Relaxed structures: I-42d MgGeP2(110) on Pnma YScO3(100)

2 cells of MgGeP2(110) on 2 of YScO3(100), with [1-10] along [010]; the film is strained by +2.3% and −2.9% in the plane and −0.1% along its normal. The learned potential PET-MAD placed the film on the substrate, for up to three pairs of terminations. DFT then relaxed up to 6 Å on each side of the interface, with the rest of the substrate held and the rest of the film rigid, and the same atoms of each slab alone.

The interface (18 Ge, 18 Mg, 84 O, 36 P, 28 Sc and 28 Y atoms), relaxed in r2SCAN+rVV10:
212
Lattice="0 7.8883 0 -10.8338 0 0 0 0 50.4" pbc="T T F"
O -7.402 0.138 6.636
O -1.985 0.138 6.636
O -7.402 3.809 6.635
O -1.985 3.809 6.635
O -10.26 1.974 7.083
O -4.843 1.974 7.083
Y -8.038 5.918 7.309
Y -2.621 5.918 7.309
Sc -5.586 0.116 7.492
Sc -0.169 0.116 7.492
Sc -5.587 3.831 7.491
Sc -0.17 3.831 7.491
Y -8.18 1.975 7.646
Y -2.763 1.975 7.646
O -5.923 5.918 7.646
O -0.506 5.918 7.646
O -9.261 4.487 8.591
O -3.844 4.487 8.591
O -9.26 7.346 8.591
O -3.843 7.346 8.591
O -6.433 0.506 9.24
O -1.016 0.506 9.24
O -6.435 3.435 9.238
O -1.018 3.435 9.238
O -8.845 1.973 9.913
O -3.428 1.973 9.913
Y -10.686 5.917 9.907
Y -5.269 5.917 9.907
Sc -8.161 0.02 10.276
Sc -2.744 0.02 10.276
Sc -8.161 3.925 10.276
Sc -2.744 3.925 10.276
O -7.448 5.917 10.523
O -2.031 5.917 10.523
Y -5.531 1.973 10.667
Y -0.114 1.973 10.667
O -9.79 4.484 11.421
O -4.373 4.484 11.421
O -9.788 7.349 11.422
O -4.371 7.349 11.422
O -7.1 0.532 12.033
O -1.683 0.532 12.033
O -7.1 3.413 12.033
O -1.683 3.413 12.033
O -10.132 1.972 12.808
O -4.715 1.972 12.808
Y -8.228 5.916 12.77
Y -2.811 5.916 12.77
Sc -5.417 0 13.134
Sc 0 0 13.134
Sc -5.417 3.944 13.134
Sc 0 3.944 13.134
Y -8.023 1.972 13.498
Y -2.606 1.972 13.498
O -6.119 5.916 13.46
O -0.702 5.916 13.46
O -9.151 4.476 14.236
O -3.734 4.476 14.236
O -9.151 7.357 14.236
O -3.734 7.357 14.236
O -6.442 0.532 14.89
O -1.025 0.532 14.89
O -6.442 3.413 14.89
O -1.025 3.413 14.89
Y -10.731 5.916 15.628
Y -5.314 5.916 15.628
O -8.827 1.972 15.666
O -3.41 1.972 15.666
Sc -8.125 0 15.992
Sc -2.708 0 15.992
Sc -8.125 3.944 15.992
Sc -2.708 3.944 15.992
O -7.423 5.916 16.318
O -2.006 5.916 16.318
Y -5.519 1.972 16.356
Y -0.103 1.972 16.356
O -9.809 4.476 17.093
O -4.392 4.476 17.093
O -9.809 7.357 17.093
O -4.392 7.357 17.093
O -7.1 0.532 17.747
O -1.683 0.532 17.747
O -7.1 3.413 17.747
O -1.683 3.413 17.747
O -10.132 1.972 18.523
O -4.715 1.972 18.523
Y -8.228 5.916 18.485
Y -2.811 5.916 18.485
Sc -5.417 0 18.849
Sc 0 0 18.849
Sc -5.417 3.944 18.849
Sc 0 3.944 18.849
Y -8.023 1.972 19.213
Y -2.606 1.972 19.213
O -6.119 5.916 19.175
O -0.702 5.916 19.175
O -9.151 4.476 19.951
O -3.734 4.476 19.951
O -9.151 7.357 19.951
O -3.734 7.357 19.951
O -1.016 0.487 20.614
O -6.441 0.577 20.563
O -6.439 3.436 20.569
O -1.029 3.367 20.586
O -8.792 1.982 21.443
O -3.382 1.957 21.419
Y -5.299 5.882 21.385
Y -10.772 5.954 21.465
Sc -8.1 3.972 21.643
Sc -8.098 7.88 21.625
Sc -2.696 3.941 21.665
Sc -2.705 7.875 21.682
Y -5.53 2.027 22.045
O -7.457 5.929 21.95
O -2.099 5.904 21.951
Y -0.108 1.921 22.071
O -9.71 4.417 22.821
O -4.385 4.38 22.784
O -9.758 7.497 22.789
O -4.314 7.327 22.86
O -7.009 0.484 23.378
O -7.028 3.419 23.378
O -1.616 3.458 23.415
O -1.659 0.495 23.462
Y -8.184 5.988 24.122
O -4.833 1.95 24.167
Y -2.721 5.902 24.189
O -0.515 5.913 24.164
O -10.339 1.994 24.261
Y -8.215 1.933 24.514
Sc -10.768 4.04 24.491
O -6.048 5.915 24.463
Sc -5.37 7.815 24.501
Sc -5.408 3.993 24.596
Sc -10.824 7.807 24.642
Y -2.777 2.027 24.656
O -3.542 4.151 25.422
O -8.938 7.689 25.418
O -8.945 4.243 25.548
O -3.598 7.773 25.604
P -6.749 2.177 26.84
P -1.232 6.181 26.95
P -1.476 1.899 27.169
Ge -8.116 4 27.205
Mg -2.816 4.215 27.231
Mg -8.181 7.871 27.211
P -6.675 5.817 27.283
Ge -2.772 7.772 27.276
P -9.63 3.927 28.972
Ge -0.137 2.042 29.113
Mg -5.648 2.069 29.103
P -4.263 7.878 29.053
Mg -0.196 5.998 29.186
P -9.597 0.166 29.285
P -4.19 4.115 29.337
Ge -5.579 5.972 29.28
P -1.456 2.137 31.049
P -6.955 6.085 31.148
Ge -8.287 0.093 31.215
Mg -2.901 0.084 31.191
Mg -8.354 4.003 31.178
Ge -2.847 3.993 31.22
P -6.903 1.952 31.316
P -1.499 5.883 31.34
P -4.204 3.919 33.115
P -9.621 7.864 33.115
Ge -5.574 2.053 33.242
Mg -0.182 2.054 33.242
Mg -5.599 5.998 33.242
Ge -0.157 5.997 33.242
P -4.202 0.189 33.368
P -9.619 4.133 33.368
P -6.911 2.162 35.144
P -1.494 6.106 35.144
Mg -8.307 0.085 35.27
Ge -2.865 0.082 35.27
Ge -8.281 4.026 35.27
Mg -2.89 4.029 35.27
P -1.496 1.949 35.396
P -6.913 5.894 35.396
P -9.621 3.919 37.172
P -4.204 7.864 37.172
Mg -5.599 2.054 37.299
Ge -0.157 2.053 37.299
Ge -5.574 5.997 37.299
Mg -0.182 5.998 37.299
P -9.619 0.189 37.425
P -4.202 4.133 37.425
P -1.477 2.165 39.235
P -6.894 6.109 39.235
Ge -8.265 0.095 39.311
Mg -2.887 0.075 39.316
Mg -8.304 4.019 39.316
Ge -2.848 4.039 39.311
P -6.883 1.954 39.467
P -1.466 5.898 39.467
P -9.63 -0.001 41.194
P -4.213 3.943 41.194
Ge -5.534 2.042 41.387
Ge -0.117 5.986 41.387
P -4.184 0.15 41.514
Mg -0.214 2.054 41.474
P -9.601 4.094 41.514
Mg -5.631 5.998 41.474
Ge -2.402 0.25 42.954
Ge -7.819 4.195 42.954
Mg -8.005 0.075 43.09
Mg -2.588 4.019 43.09
P -6.697 2.232 43.4
P -1.28 6.176 43.4
P -1.356 1.982 43.778
P -6.773 5.926 43.778

The strained slab of I-42d MgGeP2(110) alone (18 Ge, 18 Mg and 36 P atoms), relaxed in r2SCAN+rVV10:
72
Lattice="0 7.8883 0 -10.8338 0 0 0 0 30.24" pbc="T T F"
P -6.763 2.119 6.608
P -1.346 6.063 6.608
P -1.281 1.861 6.997
P -6.698 5.805 6.997
Mg -8.021 0.071 7.285
Mg -2.604 4.015 7.285
Ge -7.825 3.84 7.429
Ge -2.409 7.784 7.429
P -4.197 0.017 8.861
Mg -5.646 2.075 8.923
P -9.614 3.961 8.861
Mg -0.229 6.019 8.923
Ge -0.124 2.057 9.003
Ge -5.541 6.001 9.003
P -9.621 0.163 9.192
P -4.204 4.107 9.192
P -1.461 2.148 10.931
P -6.877 6.092 10.931
Ge -8.262 0.062 11.078
Mg -2.89 0.088 11.063
Mg -8.306 4.032 11.063
Ge -2.845 4.006 11.078
P -6.894 1.938 11.156
P -1.476 5.882 11.156
P -4.201 3.911 12.964
P -9.617 7.855 12.964
Ge -5.571 2.045 13.091
Mg -0.178 2.046 13.091
Mg -5.595 5.99 13.091
Ge -0.154 5.989 13.091
P -4.199 0.181 13.217
P -9.616 4.125 13.217
P -6.907 2.154 14.993
P -1.491 6.098 14.993
Mg -8.303 0.076 15.119
Ge -2.861 0.074 15.119
Ge -8.278 4.018 15.119
Mg -2.886 4.021 15.119
P -1.492 1.941 15.245
P -6.909 5.885 15.245
P -9.617 3.911 17.021
P -4.201 7.855 17.021
Mg -5.595 2.046 17.148
Ge -0.154 2.045 17.148
Ge -5.571 5.989 17.148
Mg -0.178 5.99 17.148
P -9.616 0.181 17.274
P -4.199 4.125 17.274
P -1.473 2.156 19.084
P -6.89 6.101 19.084
Ge -8.261 0.087 19.16
Mg -2.883 0.066 19.165
Mg -8.3 4.011 19.165
Ge -2.844 4.031 19.16
P -6.879 1.946 19.316
P -1.462 5.89 19.316
P -4.209 3.935 21.043
P -9.626 7.879 21.043
Ge -5.53 2.034 21.236
Ge -0.113 5.978 21.236
Mg -0.21 2.046 21.323
Mg -5.627 5.99 21.323
P -4.181 0.142 21.363
P -9.598 4.086 21.363
Ge -2.398 0.242 22.803
Ge -7.815 4.186 22.803
Mg -8.001 0.067 22.939
Mg -2.584 4.011 22.939
P -6.693 2.223 23.249
P -1.276 6.168 23.249
P -1.352 1.974 23.627
P -6.769 5.918 23.627
